Relaxed surfaces of BiTlAs4Cd4 (P2/m)

Miller indices refer to the conventional cell with roughly a = 7.8 Å, b = 4.5 Å, c = 7.3 Å, beta = 90.3°. A slab's termination, or an adsorbate's site, needn't be the most stable one. Unless it was free, the lattice is the bulk crystal's, which may come from another functional.

A (001) slab (16 As, 4 Bi, 16 Cd and 4 Tl atoms), relaxed in r2SCAN with the first 20 atoms held:
40
Lattice="7.7614 0 0 0 8.941 0 0 0 29.2441" pbc="T T F"
Cd 1.373 2.235 11.794
Cd 1.373 6.706 11.794
Cd 5.228 0 12.045
Cd 5.228 4.471 12.045
As 2.576 0 12.636
As 2.576 4.471 12.636
As 6.662 2.235 12.937
As 6.662 6.706 12.937
Bi 0.116 0 14.622
Tl 3.996 2.235 14.622
Bi 0.116 4.471 14.622
Tl 3.996 6.706 14.622
As 1.33 2.235 16.307
As 1.33 6.706 16.307
As 5.416 0 16.608
As 5.416 4.471 16.608
Cd 2.765 0 17.199
Cd 2.765 4.471 17.199
Cd 6.619 2.235 17.45
Cd 6.619 6.706 17.45
Tl 4.068 6.698 7.387
Bi 7.699 8.928 7.766
As 1.294 2.168 8.829
As 1.312 6.734 8.876
As 5.213 4.479 9.243
As 5.326 0.004 9.276
Cd 2.648 4.397 9.829
Cd 2.584 0.026 9.856
Cd 6.592 2.354 9.993
Cd 6.527 6.617 10.084
Cd 1.466 2.147 19.16
Cd 1.4 6.824 19.251
Cd 5.409 4.497 19.388
Cd 5.345 8.867 19.415
As 2.78 0.008 20.001
As 2.667 4.475 19.968
As 6.681 2.264 20.368
As 6.699 6.638 20.415
Bi 0.294 4.457 21.478
Tl 3.925 2.228 21.857

A (201) slab (12 As, 3 Bi, 12 Cd and 3 Tl atoms), relaxed in r2SCAN:
30
Lattice="4.4705 0 0 0 16.8064 0 0 0 23.4974" pbc="T T F"
Cd 2.235 8.523 7.75
Cd 0 16.64 7.897
Tl 2.235 4.489 7.972
As 0 7.232 7.958
As 2.235 15.212 8.043
As 2.235 11.111 8.46
As 0 2.396 8.714
Bi 0 13.001 8.666
Cd 2.235 1.145 9.523
Cd 0 9.65 9.529
Cd 0 6.297 10.418
Cd 2.235 15.138 10.774
As 2.235 4.926 11.244
As 0 13.744 11.413
Bi 0 2.866 11.749
Tl 2.235 11.27 11.749
As 0 8.796 12.085
As 2.235 0.807 12.253
Cd 2.235 7.401 12.724
Cd 0 16.242 13.08
Cd 2.235 4.588 13.974
Cd 0 12.889 13.969
As 0 3.337 14.784
Bi 0 9.538 14.831
As 2.235 11.428 15.038
Tl 2.235 1.243 15.526
As 2.235 7.327 15.454
As 0 15.307 15.54
Cd 0 5.9 15.601
Cd 2.235 14.017 15.748

A (11-1) slab (12 As, 3 Bi, 12 Cd and 3 Tl atoms), relaxed in r2SCAN:
30
Lattice="8.6395 0 0 -2.4172 8.6245 0 0 0 23.5152" pbc="T T F"
Cd 2.076 5.429 7.695
Cd 3.621 0.908 7.878
As 0.14 7.178 7.904
As 1.866 2.85 8.039
Tl 7.373 4.259 7.974
As 4.638 6.012 8.319
Bi 6.001 8.446 8.585
As 6.052 1.557 8.777
Cd 4.172 3.582 9.449
Cd 2.85 7.641 9.596
Cd 1.153 2.661 10.576
Cd 0.004 6.956 10.601
As 0.356 0.188 11.337
As -0.711 4.404 11.327
Bi 6.326 1.669 11.758
Tl 5.118 5.981 11.758
As 3.657 3.15 12.178
As 2.307 7.559 12.189
Cd 2.86 0.677 12.94
Cd 1.592 5.006 12.914
Cd 7.385 4.322 13.919
Cd 6.063 8.38 14.066
As 6.6 1.781 14.738
Bi 4.235 3.517 14.93
As 5.598 5.951 15.196
As 2.147 0.488 15.476
Tl 2.862 7.704 15.542
Cd 0.392 2.43 15.637
As 1.456 4.785 15.611
Cd -0.48 6.533 15.82

A (101) slab (24 As, 6 Bi, 24 Cd and 6 Tl atoms), relaxed in r2SCAN:
60
Lattice="8.941 0 0 0 10.8024 0 0 0 30.3933" pbc="T T F"
Tl 2.235 8.193 7.119
As 0.055 10.409 7.713
As 4.416 10.409 7.713
Cd 6.706 0.8 7.797
Cd 2.235 1.001 7.967
As 6.706 3.088 9.337
As 2.235 3.195 9.473
Cd 4.527 8.748 9.819
Cd 8.885 8.748 9.819
Cd 4.528 1.337 9.961
Cd 8.884 1.337 9.961
As 2.235 7.203 10.111
As 6.706 7.181 10.149
Bi 4.487 4.871 10.154
Bi 8.925 4.871 10.154
Cd 2.235 9.218 12.077
Cd 6.706 9.214 12.127
As 0.001 10.685 12.188
As 4.47 10.685 12.188
Tl 2.235 2.196 12.517
Tl 6.706 2.206 12.536
Cd 2.235 6.189 12.701
Cd 6.706 6.232 12.698
As 4.479 4.743 13.059
As 8.933 4.743 13.059
As 2.235 8.234 14.689
As 6.706 8.248 14.731
Cd 0.003 3.069 15.204
Cd 4.468 3.069 15.204
Cd 4.473 6.7 15.19
Cd 8.938 6.7 15.19
Bi 0 10.286 15.197
Bi 4.471 10.286 15.197
As 2.235 1.521 15.662
As 6.706 1.534 15.705
As 0.008 5.025 17.335
As 4.462 5.025 17.335
Cd 2.235 3.537 17.696
Cd 6.706 3.58 17.693
Tl 2.235 7.563 17.858
Tl 6.706 7.572 17.877
As -0.001 9.886 18.206
As 4.471 9.886 18.206
Cd 2.235 0.555 18.266
Cd 6.706 0.55 18.316
As 2.235 2.588 20.244
Bi 0.016 4.898 20.24
Bi 4.454 4.898 20.24
As 6.706 2.566 20.282
Cd 0.058 8.432 20.433
Cd 4.413 8.432 20.433
Cd 0.056 1.021 20.574
Cd 4.414 1.021 20.574
As 6.706 6.574 20.921
As 2.235 6.681 21.056
Cd 6.706 8.768 22.427
Cd 2.235 8.969 22.597
As 4.525 10.162 22.68
As 8.886 10.162 22.68
Tl 6.706 1.576 23.275
